Relaxed structures: P63/mmc TaS2(0001) on Fm-3m LiF(100)

5 cells of TaS2(0001) on 6 of LiF(100), with [1-100] along [011]; the film is strained by +1.3% and −2.5% in the plane and +0.5% along its normal. The learned potential PET-MAD placed the film on the substrate, for up to three pairs of terminations. DFT then relaxed up to 6 Å on each side of the interface, with the rest of the substrate held and the rest of the film rigid, and the same atoms of each slab alone.

The interface (54 F, 54 Li, 20 S and 10 Ta atoms), relaxed in r2SCAN+rVV10:
138
Lattice="-5.6093 0 0 -2.8046 -8.4139 0 0 0 43.2" pbc="T T F"
F -7.007 -7.012 7.605
F -4.202 -7.012 7.605
F -7.007 -4.207 7.605
F -4.202 -4.207 7.605
F -4.202 -1.403 7.605
F -1.398 -1.403 7.605
Li -5.608 -5.611 7.688
Li -2.803 -5.611 7.688
Li -5.608 -2.807 7.688
Li -2.803 -2.807 7.688
Li -5.608 -0.002 7.688
Li -2.803 -0.002 7.688
Li -7.007 -7.01 9.621
Li -4.203 -7.01 9.621
F -5.607 -5.61 9.632
F -2.802 -5.61 9.632
Li -7.007 -4.205 9.621
Li -4.203 -4.205 9.621
F -5.607 -2.805 9.632
F -2.802 -2.805 9.632
Li -4.203 -1.401 9.621
Li -1.398 -1.401 9.621
F -5.607 -0.001 9.632
F -2.802 -0.001 9.632
F -7.012 -7.012 11.621
F -4.207 -7.012 11.621
Li -5.609 -5.609 11.621
Li -2.805 -5.609 11.621
F -4.207 -4.207 11.621
F -1.402 -4.207 11.621
Li -5.609 -2.805 11.621
Li -2.805 -2.805 11.621
F -4.207 -1.402 11.621
F -1.402 -1.402 11.621
Li -2.805 0 11.621
Li 0 0 11.621
Li -7.012 -7.012 13.604
Li -4.207 -7.012 13.604
F -5.609 -5.609 13.604
F -2.805 -5.609 13.604
Li -4.207 -4.207 13.604
Li -1.402 -4.207 13.604
F -5.609 -2.805 13.604
F -2.805 -2.805 13.604
Li -4.207 -1.402 13.604
Li -1.402 -1.402 13.604
F -2.805 0 13.604
F 0 0 13.604
F -7.012 -7.012 15.587
F -4.207 -7.012 15.587
Li -5.609 -5.609 15.587
Li -2.805 -5.609 15.587
F -4.207 -4.207 15.587
F -1.402 -4.207 15.587
Li -5.609 -2.805 15.587
Li -2.805 -2.805 15.587
F -4.207 -1.402 15.587
F -1.402 -1.402 15.587
Li -2.805 0 15.587
Li 0 0 15.587
Li -7.012 -7.012 17.57
Li -4.207 -7.012 17.57
F -5.609 -5.609 17.57
F -2.805 -5.609 17.57
Li -4.207 -4.207 17.57
Li -1.402 -4.207 17.57
F -5.609 -2.805 17.57
F -2.805 -2.805 17.57
Li -4.207 -1.402 17.57
Li -1.402 -1.402 17.57
F -2.805 0 17.57
F 0 0 17.57
F -7.013 -7.011 19.556
F -4.208 -7.011 19.556
Li -5.611 -5.609 19.561
Li -2.806 -5.609 19.561
F -4.208 -4.207 19.556
F -1.404 -4.207 19.556
Li -5.611 -2.804 19.561
Li -2.806 -2.805 19.56
F -4.208 -1.402 19.556
F -1.404 -1.402 19.556
Li -2.806 0 19.56
Li -0.001 0 19.561
F -5.613 -8.413 21.539
F -5.612 -5.608 21.54
F -2.807 -5.61 21.54
F -5.611 -2.804 21.54
F -2.808 -2.805 21.539
F -0.002 0 21.54
Li -7.012 -7.011 21.556
Li -4.211 -7.011 21.556
Li -4.208 -4.207 21.556
Li -1.406 -4.206 21.556
Li -4.206 -1.402 21.556
Li -1.408 -1.402 21.556
Li -5.612 -8.412 23.51
F -7.013 -7.009 23.545
F -4.213 -7.013 23.542
Li -5.612 -5.606 23.504
Li -2.808 -5.611 23.502
F -4.209 -4.208 23.545
F -1.408 -4.204 23.542
Li -5.612 -2.803 23.496
Li -2.808 -2.805 23.51
F -4.207 -1.402 23.546
F -1.41 -1.401 23.539
Li -0.003 0 23.494
S -5.659 -8.197 26.437
S -2.85 -6.501 26.435
S -5.657 -4.836 26.437
S -2.853 -3.138 26.436
S -5.655 -1.463 26.436
Ta -7.547 -8.195 27.996
Ta -4.721 -6.522 28
Ta -1.925 -4.823 28
Ta -4.737 -3.156 27.997
Ta -1.912 -1.463 28.002
S -5.663 -8.192 29.55
S -2.849 -6.506 29.557
S -5.657 -4.829 29.555
S -2.857 -3.141 29.552
S -5.652 -1.461 29.559
S -3.728 -8.245 32.526
S -6.532 -6.563 32.526
S -3.728 -4.88 32.526
S -6.532 -3.197 32.526
S -3.728 -1.514 32.526
Ta -7.454 -8.248 34.078
Ta -4.649 -6.565 34.078
Ta -1.844 -4.882 34.078
Ta -4.649 -3.199 34.078
Ta -1.844 -1.517 34.078
S -3.728 -8.245 35.644
S -6.533 -6.562 35.644
S -3.728 -4.88 35.644
S -6.533 -3.197 35.644
S -3.728 -1.514 35.644

The strained slab of P63/mmc TaS2(0001) alone (20 S and 10 Ta atoms), relaxed in r2SCAN+rVV10:
30
Lattice="-5.6093 0 0 -2.8046 -8.4139 0 0 0 22.4" pbc="T T F"
S -5.635 -8.196 6.601
S -2.83 -6.514 6.6
S -5.636 -4.83 6.602
S -2.83 -3.148 6.6
S -5.635 -1.466 6.601
Ta -7.511 -8.205 8.165
Ta -4.705 -6.52 8.165
Ta -1.904 -4.838 8.165
Ta -4.704 -3.156 8.165
Ta -1.903 -1.472 8.164
S -5.636 -8.199 9.721
S -2.831 -6.517 9.721
S -5.637 -4.834 9.72
S -2.831 -3.151 9.721
S -5.637 -1.469 9.72
S -3.784 -8.187 12.684
S -6.589 -6.504 12.684
S -3.784 -4.821 12.684
S -6.589 -3.138 12.684
S -3.784 -1.455 12.684
Ta -7.51 -8.189 14.236
Ta -4.705 -6.506 14.236
Ta -1.901 -4.823 14.236
Ta -4.705 -3.14 14.236
Ta -1.901 -1.458 14.236
S -3.785 -8.186 15.803
S -6.59 -6.504 15.803
S -3.785 -4.821 15.803
S -6.59 -3.138 15.803
S -3.785 -1.455 15.803
